Relaxed structures: amorphous Mg47Al34Hf19 oxide

A learned potential made each cell by melting and quenching, and DFT then relaxed it at 0 K.

A cell of the glass, with its volume free (Al14Hf8Mg20O57), relaxed in r2SCAN+rVV10:
99
Lattice="10.5258 0 0 0 10.5258 0 0 0 10.5258" pbc="T T T"
O 9.755 2.654 0.145
Mg 1.77 0.885 0.315
O 2.25 9.448 0.256
O 2.739 2.599 0.425
Hf 2.247 7.311 0.535
Al 1.713 4.025 0.831
Mg 5.826 4.703 0.775
O 4.198 7.667 0.772
Al 4.407 2.434 1.123
O 8.648 0.388 1.415
Mg 7.243 9.432 1.441
Mg 3.96 9.586 1.422
O 2.293 5.516 1.638
Al 8.259 5.466 1.632
Hf 10.232 9.355 1.551
O 4.541 0.88 1.828
Al 9.525 2.717 1.889
O 6.664 6.127 1.898
O 0.791 0.506 1.992
O 8.03 3.748 2
O 0.548 3.676 2.145
O 0.982 7.801 2.084
O 4.684 3.786 2.204
O 8.672 8.786 2.648
O 5.712 9.155 2.675
O 9.403 6.056 2.816
Mg 5.667 7.236 3.11
Hf 0.743 5.503 3.159
O 3.055 9.923 3.309
Mg 8.345 0.331 3.493
O 9.244 2.06 3.535
Al 1.562 0.387 3.581
Al 4.581 4.558 3.75
Mg 7.547 3.086 3.754
Mg 2.048 8.328 3.766
Hf 5.014 0.123 3.869
O 6.589 1.318 3.925
O 4.279 6.237 3.96
Mg 8.584 7.413 3.967
O 1.83 6.627 4.414
O 0.716 9.6 4.398
O 1.578 1.845 4.477
O 6.086 4.136 4.647
O 0.483 4.446 4.827
O 6.854 7.023 4.815
Mg 10.347 2.641 4.956
O 3.362 4.11 5.023
O 8.688 9.916 5.176
O 4.139 1.43 5.333
O 9.886 7.321 5.402
Al 2.764 2.527 5.53
O 8.544 4.594 5.535
Al 2.978 5.864 5.479
Al 7.009 5.375 5.562
O 5.055 9.444 5.571
Al 10.186 9.029 5.667
Mg 5.675 2.547 5.786
Hf 10.138 5.572 6.412
Hf 5.888 7.897 6.548
O 10.031 1.632 6.647
O 4.111 6.646 6.603
O 7.126 1.725 6.662
Hf 8.476 0.337 6.931
O 1.658 5.822 6.875
Mg 3.854 0.127 6.955
O 6.552 5.964 7.142
O 2.362 2.27 7.231
O 2.396 9.5 7.345
O 10.049 9.4 7.394
O 5.254 3.424 7.503
O 7.334 8.994 7.472
Al 0.687 2.187 7.828
Mg 3.022 7.781 7.763
O 0.195 3.931 8.019
Mg 4.822 5.276 8.017
O 9.256 6.408 8.01
O 4.929 0.879 8.485
O 4.925 8.224 8.461
Hf 6.6 2.38 8.616
Al 1.628 5.257 8.606
Mg 8.959 8.25 8.607
Mg 3.741 2.743 8.704
Mg 1.034 9.627 8.706
O 8.067 3.682 8.789
Mg 7.613 5.6 8.804
O 7.802 0.675 8.937
O 3.206 4.614 8.928
Mg 6.175 9.896 8.873
O 0.7 1.029 9.177
O 1.85 7.067 9.167
Al 9.643 4.144 9.671
O 5.817 5.85 9.697
Al 5.464 7.516 10.046
Mg 9.319 0.844 10.119
O 9.947 9.193 10.134
O 0.768 4.85 10.151
O 5.462 2.927 10.313
O 6.717 8.696 10.322
O 8.711 5.487 10.493

A cell of the glass, with its volume free (Al14Hf8Mg19O56), relaxed in r2SCAN+rVV10:
97
Lattice="10.4551 0 0 0 10.4551 0 0 0 10.4551" pbc="T T T"
O 0.048 2.515 0.347
Mg 3.128 4.691 0.553
O 9.132 10.127 0.554
Al 4.744 10.357 0.584
Mg 1.854 1.808 0.735
O 4.716 5.895 0.666
O 7.26 7.855 0.93
O 6.323 0.609 0.95
O 4.47 8.686 1.058
Al 0.41 9.962 1.115
O 5.446 3.214 1.17
O 3.567 0.897 1.423
Hf 9.128 3.645 1.397
Mg 0.154 6.407 1.445
O 7.756 5.126 1.801
O 2.043 5.88 1.788
Mg 2.722 7.713 1.881
O 2.854 3.345 2.009
O 0.768 8.458 1.999
Al 4.308 2.343 2.091
Mg 5.807 4.911 2.128
O 0.89 0.685 2.321
Al 7.664 6.803 2.295
Mg 7.601 0.327 2.367
O 10.325 4.602 2.737
O 8.54 2.195 2.776
O 9.25 7.084 2.998
O 6.184 6.744 3.214
Mg 5.177 8.44 3.15
Mg 2.508 0.91 3.389
Al 10.099 8.582 3.412
Hf 1.764 4.345 3.457
O 3.328 8.172 3.607
O 8.986 9.925 3.551
O 6.094 10.05 3.661
Mg 10.142 1.339 3.773
O 4.328 1.915 3.757
O 5.892 4.047 4.043
O 1.42 2.485 4.219
Mg 7.488 2.907 4.324
Mg 9.544 5.486 4.348
O 3.299 4.601 4.841
Al 4.495 3.3 4.897
O 0.596 8.643 4.899
O 0.911 5.556 4.99
Mg 6.296 5.768 4.974
Al 2.424 8.652 4.999
Mg 7.436 10.012 5.011
O 2.791 10.395 5.09
Mg 4.814 0.534 5.183
O 8.949 3.692 5.403
O 8.177 6.243 5.543
O 7.462 1.418 5.576
O 10.268 0.817 5.808
Mg 1.978 1.664 6.034
O 5.737 7.19 6.187
Al 10.183 9.506 6.224
O 4.196 2.285 6.266
O 2.793 7.514 6.317
O 8.461 9.055 6.341
Hf 2.114 5.342 6.547
O 5.455 9.86 6.635
O 6.685 4.479 6.698
Al 8.435 4.846 6.749
Hf 8.908 2.004 6.849
O 1.761 3.423 7.156
Al 4.295 7.231 7.176
Hf 7.463 7.503 7.169
O 4.001 5.48 7.471
O 2.524 0.79 7.808
O 0.43 9.24 7.758
O 9.263 3.735 7.887
O 8.843 6.267 7.911
Mg 3.952 9.973 7.907
Al 5.571 4.8 7.973
Mg 3.47 2.575 8.118
Mg 6.569 10.323 8.083
O 1.037 5.644 8.282
O 10.409 1.541 8.398
Al 1.089 0.158 8.55
O 7.683 1.338 8.454
O 6.284 6.247 8.706
O 4.313 8.146 8.69
O 5.153 3.373 8.847
O 7.343 8.712 8.934
Hf 0.596 3.571 8.981
Al 10.082 6.289 9.122
O 4.978 0.463 9.333
O 2.444 3.238 9.783
Mg 9.119 1.356 9.889
Hf 6.226 2.183 10.013
Hf 5.528 7.386 10.175
O 1.418 10.431 10.247
O 9.847 7.576 10.263
Al 8.463 8.63 10.311
O 7.958 2.891 10.439
O 10.147 4.998 10.369

A cell of the glass, with its volume free (Al14Hf8Mg20O57), relaxed in r2SCAN+rVV10:
99
Lattice="10.3916 0 0 0 10.3916 0 0 0 10.3916" pbc="T T T"
O 2.254 2.415 0.019
O 2.901 5.601 0.108
Mg 9.276 7.522 0.106
Mg 6.734 10.317 0.051
O 10.235 5.713 0.155
Mg 8.681 2.143 0.267
O 0.578 8.644 0.391
Al 3.911 1.95 0.51
O 8.492 9.488 0.534
Mg 6.318 3.352 0.718
O 7.039 1.555 1.339
Al 0.97 2.088 1.328
Hf 8.81 5.048 1.489
Al 3.939 9.379 1.544
Mg 6.182 6.854 1.582
O 8.188 6.964 1.551
O 9.96 3.22 1.732
O 3.584 0.689 1.775
O 4.591 3.167 1.788
Mg 3.134 4.69 1.875
O 5.584 8.833 1.91
O 6.795 4.81 1.969
Mg 1.136 9.301 2.133
O 1.967 3.104 2.493
O 0.811 0.785 2.594
Mg 8.554 8.735 2.563
O 2.837 8.559 2.667
O 4.573 6.035 2.759
O 1.825 5.752 2.997
Al 7.07 1.207 3.072
Mg 3.404 1.979 3.253
O 10.34 8.403 3.307
O 8.558 0.36 3.422
Hf 0.682 4.224 3.543
Hf 5.604 4.39 3.499
O 9.232 5.053 3.55
Al 5.846 8.914 3.718
O 5.836 0.265 3.937
Hf 3.142 7.025 3.935
O 7.301 8.017 3.898
Al 10.103 0.928 3.953
O 6.771 2.711 3.968
O 3.892 3.751 4.184
O 9.979 2.583 4.694
Mg 8.276 3.721 4.656
O 4.668 8.134 4.737
Al 0.412 8.45 4.93
O 3.329 1.56 5.168
O 6.705 5.132 5.156
Mg 8.027 6.964 5.342
O 1.343 4.405 5.444
O 0.432 10.276 5.357
Mg 5.209 1.252 5.491
O 1.813 7.599 5.55
O 3.632 5.831 5.689
O 9.485 8.219 6.045
Hf 3.211 3.678 6.077
Mg 5.159 6.943 6.23
Mg 2.058 0.715 6.293
O 7.899 0.091 6.632
O 5.205 3.01 6.731
O 7.949 3.151 6.718
Hf 10.387 3.484 6.71
Al 6.501 4.232 6.689
O 9.417 5.307 6.813
O 6.809 7.776 6.819
Al 9.629 9.957 6.796
Al 2.543 6.633 7.024
O 5.236 0.154 7.144
O 1.85 2.534 7.076
Al 6.635 9.463 7.289
O 9.934 1.379 7.363
Al 8.208 1.601 7.537
Mg 9.901 7.222 7.668
O 3.912 7.609 7.742
O 5.985 5.521 7.756
O 2.988 4.885 7.85
O 2.349 0.035 8.089
O 1.301 6.759 8.323
Mg 5.457 1.859 8.428
O 9.845 9.273 8.391
O 0.097 3.623 8.698
Al 6.692 7.137 8.66
Hf 3.974 9.503 8.652
Mg 1.218 1.756 8.82
Mg 8.997 4.94 8.916
O 8.389 6.822 8.9
O 7.369 1.45 9.024
O 6.26 8.941 8.96
Hf 4.443 5.215 9.24
Mg 1.373 4.905 9.405
O 4.928 3.338 9.662
O 4.746 0.706 9.842
Al 9.959 9.884 10.032
O 5.737 6.498 10.072
Mg 1.947 7.415 10.159
O 10.386 1.164 10.341
O 8.015 3.958 10.277
O 3.407 8.721 10.388

A cell of the glass, with its volume free (Al14Hf8Mg19O56), relaxed in r2SCAN+rVV10:
97
Lattice="10.3054 0 0 0 10.3054 0 0 0 10.3054" pbc="T T T"
Hf 7.74 8.542 0.071
Mg 4.757 0.349 0.159
Mg 9.731 0.947 0.177
Al 4.007 7.128 0.293
O 3.62 5.222 0.423
O 3.779 8.944 0.391
Mg 5.742 5.224 0.617
O 1.484 0.323 0.758
O 0.45 5.329 0.76
O 8.566 2.471 0.855
O 5.831 3.325 0.874
O 0.74 8.229 1.03
O 7.694 5.158 1.14
O 1.663 3.1 1.251
Al 2.154 4.794 1.261
Hf 9.335 4.212 1.648
O 5.184 6.785 1.737
O 4.191 1.159 1.895
O 8.212 8.015 1.981
O 6.229 9.811 1.994
O 9.295 0.22 2.103
Al 5.179 2.591 2.277
Mg 0.5 6.76 2.406
Hf 0.699 9.774 2.483
Mg 2.569 2.042 2.563
O 2.105 5.729 2.718
Mg 7.519 6.311 2.727
Mg 8.206 1.612 2.886
Al 4.745 10.108 2.904
Al 7.369 9.088 3.117
O 3.946 3.511 3.166
O 9.373 5.634 3.187
Al 4.741 7.298 3.334
O 3.724 8.726 3.313
O 9.443 3.064 3.409
O 6.431 2.314 3.481
O 0.49 8.213 3.728
O 1.748 0.725 3.769
O 6.43 7.768 3.953
Mg 5.437 4.186 4.339
Mg 2.677 4.782 4.261
O 7.125 5.143 4.35
O 7.77 10.269 4.388
O 4.801 0.369 4.575
O 4.265 6.078 4.555
Hf 9.085 4.418 4.891
Mg 2.992 9.749 4.978
Al 0.794 7.373 5.217
O 0.779 5.57 5.252
Mg 1.181 1.828 5.38
Hf 6.399 1.288 5.459
Mg 6.995 6.733 5.553
O 7.791 2.943 5.847
O 2.555 3.375 5.781
O 2.38 7.915 5.785
O 5.301 3.07 5.94
Mg 8.786 9.574 6.07
Al 3.982 6.797 6.178
O 10.27 0.535 6.307
O 10.271 3.285 6.266
O 9.849 7.937 6.299
O 2.552 0.733 6.625
O 8.332 5.486 6.66
O 5.643 6.026 6.809
O 7.729 0.608 7.013
Hf 1.302 4.544 7.077
O 7.431 7.923 7.079
O 5.3 0.787 7.233
Hf 6.695 4.152 7.151
O 2.961 5.804 7.191
O 4.426 8.219 7.175
Mg 9.099 2.062 7.337
Hf 3.852 2.422 7.361
Al 9.001 6.934 7.53
Al 1.051 0.389 7.656
Mg 1.995 7.487 7.779
Mg 3.765 9.912 7.87
O 0.384 6.162 7.995
Al 5.877 7.552 7.99
Al 6.75 0.241 8.394
O 5.114 3.708 8.365
O 2.396 3.545 8.478
O 1.707 9.311 8.51
O 7.801 3.284 8.596
O 0.345 1.559 8.785
Mg 3.816 5.073 8.811
O 3.529 1.17 9.085
O 6.144 9.003 9.114
O 8.752 7.225 9.32
O 5.301 6.553 9.395
O 8.544 10.045 9.552
O 2.381 7.188 9.692
O 6.356 1.195 9.777
Mg 1.974 2.09 9.874
Mg 0.345 6.792 9.873
Al 7.107 2.697 10.129
Al 2.038 9.001 10.281

A cell of the glass, with its volume free (Al14Hf8Mg20O57), relaxed in r2SCAN+rVV10:
99
Lattice="10.3706 0 0 0 10.3706 0 0 0 10.3706" pbc="T T T"
Mg 7.011 7.944 0.133
Hf 6.521 0.622 0.324
Hf 9.48 1.875 0.266
O 5.397 9.267 0.285
O 0.724 6.009 0.371
O 5.412 2.42 0.5
Al 9.477 5.446 0.527
Mg 1.663 0.182 0.72
Al 3.672 2.568 0.674
Mg 6.946 3.684 0.743
O 8.056 9.555 1.013
O 3.273 4.272 1.097
O 0.86 8.684 1.208
Mg 4.753 5.948 1.317
O 3.642 7.671 1.338
O 7.806 1.993 1.425
O 2.912 1.371 1.716
O 0.046 0.789 1.798
O 6.305 7.263 1.823
O 6.178 4.817 2.156
O 8.874 5.232 2.215
Hf 5.098 8.817 2.331
O 5.829 0.352 2.396
O 0.75 3.6 2.43
Hf 9.508 9.239 2.357
Mg 2.128 7.855 2.643
Al 2.386 4.266 2.737
Al 7.384 6.217 2.735
Mg 1.295 1.776 3.061
Mg 7.449 1.465 3.227
O 2.53 5.943 3.19
O 8.496 7.663 3.228
Mg 4.325 1.456 3.258
Al 9.751 4.151 3.372
O 3.511 9.09 3.593
O 2.924 2.893 3.809
O 0.583 8.445 3.77
O 8.878 2.757 3.967
Mg 5.899 4.267 4.03
O 5.927 2.383 4.095
O 5.889 8.291 4.147
O 8.719 10.325 4.065
O 7.242 5.718 4.468
O 10.299 5.003 4.84
Mg 9.082 6.515 4.799
Mg 7.583 8.912 4.839
O 0.832 0.977 4.91
Mg 3.095 6.34 4.935
Al 4.614 9.188 5.109
O 4.357 0.6 5.207
O 4.565 5.06 5.272
Mg 5.79 6.6 5.471
Hf 0.233 9.362 5.466
Mg 2.643 1.567 5.687
Hf 9.251 1.707 5.655
Al 5.669 1.751 5.717
O 4.125 7.698 5.914
O 9 8.006 6.059
O 7.33 1.552 6.253
O 6.26 9.437 6.295
O 2.185 3.191 6.645
O 2.289 5.773 6.594
Al 3.702 4.256 6.65
O 1.515 8.759 6.716
O 4.805 2.818 6.756
Hf 0.643 4.632 6.803
O 9.572 0.105 6.949
O 9.654 3.055 7.002
O 6.384 6.665 7.372
Mg 2.854 7.561 7.414
O 2.47 0.788 7.537
O 9.425 5.638 7.605
Al 5.908 8.387 7.638
Mg 7.518 0.259 7.74
Hf 8.87 7.478 8.148
O 4.333 8.81 8.239
Mg 0.889 10.043 8.206
O 4.122 4.784 8.326
Al 1.851 2.351 8.397
Mg 8.501 3.994 8.355
Al 3.801 0.227 8.646
Al 5.661 5.594 8.623
O 7.346 8.777 8.631
O 5.54 0.789 8.741
Mg 5.192 2.802 8.691
O 1.178 3.984 8.745
O 6.66 4.193 9.038
O 0.037 8.373 8.959
O 2.565 7.12 9.331
O 8.102 1.217 9.381
O 3.336 2.215 9.371
O 0.72 1.283 9.479
Mg 2.367 5.147 9.74
O 2.806 9.706 9.845
O 5.275 6.755 9.855
O 8.427 6.599 10.018
Al 3.963 8.19 9.978
Al 1.083 7.629 10.178
O 9.084 3.829 10.266

A cell of the glass, with its volume free (Al14Hf8Mg19O56), relaxed in r2SCAN+rVV10:
97
Lattice="10.3091 0 0 0 10.3091 0 0 0 10.3091" pbc="T T T"
O 1.412 3.619 0.321
O 0.975 0.893 0.461
Al 6.709 10.071 0.52
O 8.249 9.249 0.626
O 8.815 3.232 0.735
O 4.146 2.941 0.826
Al 7.854 7.532 0.938
Mg 10.174 9.616 0.978
Mg 2.928 1.236 1.224
Mg 5.348 4.602 1.18
Al 3.244 6.451 1.183
O 1.508 6.257 1.289
Al 2.751 3.839 1.437
O 9.401 6.605 1.365
O 3.709 8.097 1.447
O 6.697 6.155 1.527
Hf 0.15 2.353 1.713
Mg 7.347 1.955 1.873
Hf 8.354 4.869 1.895
O 6.243 0.322 2.16
O 3.654 5.082 2.325
O 9.129 1.038 2.386
O 2.06 2.592 2.479
O 0.933 8.821 2.483
O 6.642 3.689 2.582
Al 0.709 7.059 2.699
O 3.565 0.38 2.818
O 9.991 4.065 2.845
O 7.608 8.112 2.889
Mg 5.816 7.332 2.95
Hf 2.9 8.832 3.293
Mg 8.212 9.95 3.532
O 2.317 6.936 3.695
Al 5.395 0.095 3.762
O 8.096 5.273 4.005
O 4.849 8.669 3.996
Mg 2.813 1.764 4.064
Al 6.493 4.556 4.157
O 10.159 6.614 4.164
Mg 3.289 5.314 4.389
O 5.382 5.889 4.359
Al 9.915 4.829 4.456
Mg 8.392 7.324 4.501
O 6.871 0.4 4.706
O 1.029 1.658 4.9
O 4.393 0.987 5.088
O 3.301 3.429 5.123
O 1.273 4.816 5.136
O 9.331 9.207 5.051
O 2.377 9.28 5.291
Mg 0.643 10.189 5.443
O 6.427 3.488 5.566
Mg 1.423 6.82 5.572
O 9.482 3.712 5.811
Mg 5.166 7.138 5.977
Hf 1.277 3.103 6.235
Hf 4.645 2.669 6.34
O 3.292 6.423 6.291
O 7.948 7.253 6.451
Mg 6.778 0.282 6.643
Al 7.935 3.418 6.555
Al 9.119 8.626 6.706
Hf 3.707 10.043 6.678
O 5.346 8.946 6.81
O 2.723 1.637 7.086
O 0.187 7.433 7.083
O 7.847 1.975 7.51
O 0.381 9.938 7.458
O 5.222 1.157 7.609
O 8.048 9.573 7.748
O 1.955 4.309 7.833
O 7.79 4.606 7.838
Mg 8.987 6.19 7.856
O 5.442 6.372 7.893
Mg 9.264 0.785 8.052
O 4.528 3.707 8.059
Hf 3.46 5.656 8.179
O 0.224 2.404 8.281
Mg 6.625 8.202 8.271
Al 1.165 8.388 8.292
O 2.721 9.293 8.307
Mg 1.794 0.925 8.78
Al 6.59 5.466 8.868
O 2.044 6.862 9.004
Al 0.764 3.917 9.057
Mg 7.939 3.027 9.282
O 10.075 5.328 9.257
Hf 5.043 2.22 9.442
O 7.645 6.814 9.447
O 3.668 0.781 9.843
O 0.254 8.349 9.819
O 6.368 4.041 9.911
O 5.776 8.975 9.892
Mg 3.89 9.085 9.955
O 6.815 1.451 10.184
O 4.059 5.624 10.191
Al 0.52 6.635 10.18
